Relaxed crystal structures

Nb3Ni3Si2B (P-62m), relaxed in r2SCAN:
{"group": "P-62m", "cell": {"a": 6.073, "c": 3.577}, "sites": [["Nb", "3f", 0.3962, 0, 0], ["Ni", "3g", 0.7583, 0, 0.5], ["B", "1a", 0, 0, 0], ["Si", "2d", "1/3", "2/3", 0.5]]}

Nb3Ni3SiB2 (P-62m), relaxed in r2SCAN:
{"group": "P-62m", "cell": {"a": 5.988, "c": 3.426}, "sites": [["Nb", "3f", 0.4271, 0, 0], ["Ni", "3g", 0.7411, 0, 0.5], ["Si", "1a", 0, 0, 0], ["B", "2d", "1/3", "2/3", 0.5]]}

Hf3Ni2IrAl3 (P-62m), relaxed in r2SCAN:
{"group": "P-62m", "cell": {"a": 6.752, "c": 3.67}, "sites": [["Hf", "3f", 0.4139, 0, 0], ["Al", "3g", 0.7427, 0, 0.5], ["Ir", "1a", 0, 0, 0], ["Ni", "2d", "1/3", "2/3", 0.5]]}

NbNiB (P-62m), relaxed in r2SCAN:
{"group": "P-62m", "cell": {"a": 8.34, "c": 3.302}, "sites": [["Nb", "3g", 0.7971, 0, 0.5], ["Nb", "3g", 0.423, 0, 0.5], ["Ni", "6j", 0.474, 0.2841, 0], ["B", "1a", 0, 0, 0], ["B", "3f", 0.2187, 0, 0], ["B", "2d", "1/3", "2/3", 0.5]]}

Hf3Ni2IrAl3 (P-62m), relaxed in r2SCAN:
{"group": "P-62m", "cell": {"a": 7.022, "c": 6.746}, "sites": [["Hf", "6i", 0.4041, 0, 0.2499], ["Al", "3f", 0.7444, 0, 0], ["Al", "3g", 0.7557, 0, 0.5], ["Ni", "2e", 0, 0, 0.2411], ["Ni", "2c", "1/3", "2/3", 0], ["Ir", "2d", "1/3", "2/3", 0.5]]}

Hf3Ni2PtAl3 (P-62m), relaxed in r2SCAN:
{"group": "P-62m", "cell": {"a": 6.96, "c": 6.914}, "sites": [["Hf", "6i", 0.4031, 0, 0.2437], ["Al", "3f", 0.7481, 0, 0], ["Al", "3g", 0.7571, 0, 0.5], ["Ni", "2e", 0, 0, 0.2448], ["Ni", "2c", "1/3", "2/3", 0], ["Pt", "2d", "1/3", "2/3", 0.5]]}

Re3Ni3B2P (P-62m), relaxed in r2SCAN:
{"group": "P-62m", "cell": {"a": 5.513, "c": 3.614}, "sites": [["Re", "3f", 0.4202, 0, 0], ["Ni", "3g", 0.7381, 0, 0.5], ["P", "1a", 0, 0, 0], ["B", "2d", "1/3", "2/3", 0.5]]}

Hf3Ni2OsAl3 (P-62m), no spin, relaxed in r2SCAN:
{"group": "P-62m", "cell": {"a": 7.069, "c": 6.648}, "sites": [["Hf", "6i", 0.4026, 0, 0.252], ["Al", "3f", 0.7398, 0, 0], ["Al", "3g", 0.7569, 0, 0.5], ["Ni", "2e", 0, 0, 0.2333], ["Ni", "2c", "1/3", "2/3", 0], ["Os", "2d", "1/3", "2/3", 0.5]]}
